Relaxed structures: Pnma TiSi(210) on P-3m1 PtSe2(0001)

3 cells of TiSi(210) on 12 of PtSe2(0001), with [1-21] along [11-20]; the film is strained by +2.9% and −3.5% in the plane and +0.4% along its normal. The learned potential PET-MAD placed the film on the substrate, for up to three pairs of terminations. DFT then relaxed up to 6 Å on each side of the interface, with the rest of the substrate held and the rest of the film rigid, and the same atoms of each slab alone.

The interface (36 Pt, 72 Se, 60 Si and 60 Ti atoms), relaxed in r2SCAN+rVV10:
228
Lattice="-11.1908 0 0 3.7303 -12.9221 0 0 0 40.32" pbc="T T F"
Se -5.59 -11.846 7.21
Se -1.86 -11.846 7.21
Se 1.87 -11.846 7.21
Se -7.455 -8.616 7.21
Se -3.725 -8.616 7.21
Se 0.005 -8.616 7.21
Se -9.32 -5.385 7.21
Se -5.59 -5.385 7.21
Se -1.86 -5.385 7.21
Se -7.455 -2.155 7.21
Se -3.725 -2.155 7.21
Se 0.005 -2.155 7.21
Pt -5.59 -9.693 8.515
Pt -1.86 -9.693 8.515
Pt 1.87 -9.693 8.515
Pt -7.455 -6.462 8.515
Pt -3.725 -6.462 8.515
Pt 0.005 -6.462 8.515
Pt -9.32 -3.232 8.515
Pt -5.59 -3.232 8.515
Pt -1.86 -3.232 8.515
Pt -11.186 -0.001 8.515
Pt -7.455 -0.001 8.515
Pt -3.725 -0.001 8.515
Se -7.458 -10.769 9.801
Se -3.728 -10.769 9.801
Se 0.003 -10.769 9.801
Se -5.593 -7.539 9.801
Se -1.863 -7.539 9.801
Se 1.868 -7.539 9.801
Se -7.458 -4.309 9.801
Se -3.728 -4.309 9.801
Se 0.003 -4.309 9.801
Se -9.323 -1.078 9.801
Se -5.593 -1.078 9.801
Se -1.863 -1.078 9.801
Se -5.595 -11.845 12.501
Se -1.865 -11.845 12.501
Se 1.865 -11.845 12.501
Se -7.461 -8.615 12.501
Se -3.73 -8.615 12.501
Se 0 -8.615 12.501
Se -9.326 -5.384 12.501
Se -5.595 -5.384 12.501
Se -1.865 -5.384 12.501
Se -7.461 -2.154 12.501
Se -3.73 -2.154 12.501
Se 0 -2.154 12.501
Pt -5.595 -9.692 13.804
Pt -1.865 -9.692 13.804
Pt 1.865 -9.692 13.804
Pt -7.461 -6.461 13.804
Pt -3.73 -6.461 13.804
Pt 0 -6.461 13.804
Pt -9.326 -3.231 13.804
Pt -5.595 -3.231 13.804
Pt -1.865 -3.231 13.804
Pt -7.461 0 13.804
Pt -3.73 0 13.804
Pt 0 0 13.804
Se -7.461 -10.768 15.106
Se -3.73 -10.768 15.106
Se 0 -10.768 15.106
Se -5.595 -7.538 15.106
Se -1.865 -7.538 15.106
Se 1.865 -7.538 15.106
Se -7.461 -4.307 15.106
Se -3.73 -4.307 15.106
Se 0 -4.307 15.106
Se -9.326 -1.077 15.106
Se -5.595 -1.077 15.106
Se -1.865 -1.077 15.106
Se -7.399 -2.188 17.52
Se -0.048 -2.218 17.541
Se -1.798 -11.909 17.583
Se -5.642 -11.74 17.639
Se -0.004 -8.604 17.744
Se -3.677 -8.458 17.742
Se -9.343 -5.434 17.688
Se -3.642 -2.229 17.703
Se 1.857 -11.768 17.765
Se -5.541 -5.491 17.84
Se -7.538 -8.629 17.875
Se -1.98 -5.457 17.858
Pt -9.312 -3.223 18.814
Pt -7.439 -0.029 18.804
Pt -7.463 -12.909 18.877
Pt -1.904 -9.694 18.902
Pt -5.566 -3.264 18.922
Pt -5.629 -9.637 19.002
Pt -0.015 -6.463 19.037
Pt -1.815 -3.264 19.035
Pt -3.724 -0.038 18.972
Pt -7.491 -6.46 19.108
Pt 1.794 -9.678 19.169
Pt -3.768 -6.5 19.295
Se -3.77 -10.79 20.145
Se -9.328 -1.081 20.059
Se -5.654 -1.142 20.181
Se -0.184 -10.858 20.326
Se 0.149 -4.271 20.331
Se -7.469 -4.115 20.278
Se -1.697 -1.131 20.287
Se 1.79 -7.467 20.372
Se -5.726 -7.586 20.503
Se -1.789 -7.623 20.566
Se -3.674 -4.121 20.588
Se -7.818 -10.982 20.836
Si -9.401 -1.883 22.416
Si -3.137 -10.569 22.488
Si -0.647 -6.176 22.521
Ti -3.3 -6.13 22.533
Si -5.626 -5.008 22.526
Si -3.135 -0.666 22.537
Ti -5.844 -10.437 22.586
Si -8.08 -9.206 22.564
Ti -7.115 -2.958 22.671
Ti -0.89 -1.804 22.717
Ti -0.831 -11.507 22.774
Ti 1.605 -7.216 22.857
Ti -6.314 -7.455 23.121
Ti 1.025 -4.219 23.148
Ti -3.904 -3.158 23.128
Si -5.394 -1.089 23.118
Si -6.527 -12.802 23.23
Ti 2.33 -11.755 23.206
Si 0.854 -9.69 23.172
Si -4.017 -8.516 23.212
Ti -1.424 -8.526 23.182
Si -7.872 -5.429 23.182
Si -1.575 -4.171 23.218
Ti -3.922 -12.868 23.305
Si -5.579 -9.342 24.908
Si -3.116 -5.038 24.896
Si -8.023 -3.808 24.926
Si -1.791 -12.458 24.959
Si 0.692 -8.141 24.991
Si -0.599 -0.712 24.961
Ti -3.248 -10.386 25.145
Ti -8.197 -9.296 25.112
Ti -0.787 -6.059 25.118
Ti -5.728 -4.968 25.095
Ti -9.459 -1.737 25.131
Ti -3.22 -0.67 25.127
Ti -6.285 -11.681 25.604
Ti -0.069 -10.612 25.57
Ti -3.814 -7.377 25.586
Ti -8.769 -6.291 25.578
Ti -1.339 -3.064 25.601
Ti -6.29 -1.997 25.559
Si -1.547 -8.566 25.736
Si -6.428 -7.312 25.724
Si 0.939 -4.25 25.721
Si -3.953 -3.01 25.722
Si -4.015 -12.872 25.785
Si 2.276 -11.616 25.756
Si 0.71 -12.469 27.389
Si -4.173 -11.203 27.398
Si -7.989 -8.16 27.382
Si -1.69 -6.905 27.382
Si -5.509 -3.855 27.375
Si -10.389 -2.595 27.379
Ti -1.902 -12.406 27.511
Ti -5.663 -9.19 27.534
Ti 0.584 -8.098 27.511
Ti -3.176 -4.883 27.534
Ti -8.12 -3.791 27.511
Ti -0.689 -0.576 27.534
Ti 2.484 -10.497 28.027
Ti -2.455 -9.398 28.003
Ti -6.22 -6.189 28.027
Ti 0.032 -5.09 28.003
Ti -3.733 -1.882 28.027
Ti -8.672 -0.783 28.003
Si -6.427 -11.681 28.156
Si -0.138 -10.438 28.165
Si -3.94 -7.374 28.156
Si -8.842 -6.13 28.165
Si -1.453 -3.067 28.156
Si -6.355 -1.823 28.165
Si -1.671 -11.328 29.78
Si -6.537 -10.021 29.785
Si 0.816 -7.021 29.78
Si -4.051 -5.713 29.785
Si -7.888 -2.714 29.78
Si -1.564 -1.406 29.785
Ti -4.293 -11.236 29.943
Ti -1.807 -6.928 29.943
Ti 0.68 -2.621 29.943
Ti 0.679 -12.295 29.974
Ti -8.025 -7.988 29.974
Ti -5.538 -3.68 29.974
Ti -7.304 -12.53 30.454
Ti 0.11 -9.347 30.485
Ti -4.817 -8.222 30.454
Ti -8.593 -5.04 30.485
Ti -2.33 -3.915 30.454
Ti -6.107 -0.732 30.485
Si 2.425 -10.458 30.563
Si -2.522 -9.306 30.556
Si -6.28 -6.151 30.563
Si -0.035 -4.998 30.556
Si -3.793 -1.843 30.563
Si -8.739 -0.691 30.556
Ti -1.671 -11.168 32.294
Ti -6.613 -10.061 32.277
Ti 0.816 -6.86 32.294
Ti -4.126 -5.754 32.277
Ti -7.888 -2.553 32.294
Ti -1.639 -1.447 32.277
Si -3.998 -10.086 32.404
Si 2.262 -8.931 32.448
Si -1.511 -5.779 32.404
Si -6.442 -4.623 32.448
Si -10.215 -1.471 32.404
Si -3.956 -0.316 32.448
Ti -4.708 -12.472 32.73
Ti 1.526 -11.419 32.692
Ti -2.221 -8.165 32.73
Ti -7.179 -7.111 32.692
Ti 0.265 -3.857 32.73
Ti -4.692 -2.804 32.692
Si -0.002 -9.336 33.143
Si -8.706 -5.028 33.143
Si -6.219 -0.721 33.143
Si -7.362 -12.374 33.155
Si -4.876 -8.067 33.155
Si -2.389 -3.759 33.155

The strained slab of Pnma TiSi(210) alone (60 Si and 60 Ti atoms), relaxed in r2SCAN+rVV10:
120
Lattice="-11.1908 0 0 3.7303 -12.9221 0 0 0 24" pbc="T T F"
Si -3.193 -10.589 6.628
Si -8.044 -9.291 6.634
Si -0.706 -6.282 6.628
Si -5.557 -4.984 6.634
Si -9.41 -1.975 6.628
Si -3.071 -0.676 6.634
Ti -5.832 -10.476 7.027
Ti -3.345 -6.168 7.027
Ti -0.858 -1.861 7.027
Ti -0.869 -11.518 7.051
Ti 1.618 -7.21 7.051
Ti -7.086 -2.903 7.051
Si -6.541 -12.852 7.339
Si 0.875 -9.708 7.275
Si -4.054 -8.544 7.339
Si -7.829 -5.401 7.275
Si -1.567 -4.237 7.338
Si -5.342 -1.093 7.275
Ti -3.923 -12.898 7.487
Ti 2.324 -11.778 7.471
Ti -1.436 -8.59 7.486
Ti -6.38 -7.471 7.471
Ti 1.05 -4.283 7.487
Ti -3.893 -3.164 7.471
Si -1.792 -12.489 9.175
Si -5.545 -9.326 9.199
Si 0.695 -8.181 9.175
Si -3.058 -5.018 9.199
Si -8.009 -3.874 9.175
Si -0.571 -0.711 9.198
Ti -3.235 -10.402 9.316
Ti -8.172 -9.295 9.291
Ti -0.748 -6.094 9.316
Ti -5.686 -4.987 9.291
Ti -9.452 -1.787 9.316
Ti -3.199 -0.68 9.291
Ti -6.267 -11.697 9.809
Ti -0.054 -10.643 9.771
Ti -3.78 -7.389 9.809
Ti -8.758 -6.335 9.771
Ti -1.293 -3.082 9.809
Ti -6.271 -2.028 9.771
Si -4.014 -12.909 9.986
Si 2.3 -11.617 9.991
Si -1.527 -8.602 9.986
Si -6.404 -7.31 9.991
Si 0.96 -4.295 9.986
Si -3.917 -3.002 9.991
Si 0.741 -12.499 11.601
Si -4.139 -11.236 11.607
Si -7.964 -8.191 11.601
Si -1.652 -6.928 11.607
Si -5.477 -3.884 11.601
Si -10.356 -2.621 11.607
Ti -1.866 -12.435 11.741
Ti 0.621 -8.128 11.741
Ti -8.083 -3.821 11.741
Ti -5.627 -9.22 11.763
Ti -3.14 -4.913 11.763
Ti -0.653 -0.606 11.763
Ti -2.418 -9.427 12.233
Ti 0.068 -5.12 12.233
Ti -8.636 -0.813 12.233
Ti 2.52 -10.527 12.257
Ti -6.184 -6.219 12.257
Ti -3.697 -1.912 12.257
Si -6.391 -11.711 12.385
Si -0.102 -10.468 12.395
Si -3.904 -7.404 12.385
Si -8.806 -6.16 12.395
Si -1.417 -3.096 12.385
Si -6.319 -1.853 12.395
Si -1.635 -11.358 14.009
Si -6.501 -10.05 14.014
Si 0.852 -7.051 14.009
Si -4.014 -5.743 14.014
Si -7.852 -2.744 14.009
Si -1.528 -1.436 14.014
Ti 0.715 -12.325 14.203
Ti -4.257 -11.266 14.172
Ti -7.989 -8.018 14.203
Ti -1.771 -6.958 14.172
Ti -5.502 -3.71 14.203
Ti 0.716 -2.651 14.172
Ti -7.268 -12.559 14.684
Ti 0.147 -9.377 14.714
Ti -4.781 -8.252 14.684
Ti -8.557 -5.07 14.714
Ti -2.294 -3.945 14.684
Ti -6.071 -0.762 14.714
Si 2.461 -10.488 14.792
Si -2.486 -9.335 14.786
Si -6.243 -6.181 14.792
Si 0.001 -5.028 14.786
Si -3.757 -1.873 14.792
Si -8.703 -0.721 14.786
Ti -1.635 -11.197 16.523
Ti -6.577 -10.091 16.507
Ti 0.852 -6.89 16.523
Ti -4.09 -5.784 16.507
Ti -7.852 -2.583 16.523
Ti -1.603 -1.476 16.507
Si -3.961 -10.116 16.633
Si -1.474 -5.809 16.633
Si -10.178 -1.501 16.633
Si 2.298 -8.96 16.678
Si -6.406 -4.653 16.678
Si -3.92 -0.346 16.678
Ti 1.562 -11.448 16.922
Ti -7.142 -7.141 16.922
Ti -4.656 -2.834 16.922
Ti -4.672 -12.502 16.96
Ti -2.185 -8.194 16.96
Ti 0.302 -3.887 16.96
Si -7.326 -12.404 17.384
Si 0.034 -9.366 17.373
Si -4.84 -8.097 17.384
Si -8.67 -5.058 17.373
Si -2.353 -3.789 17.384
Si -6.183 -0.751 17.373
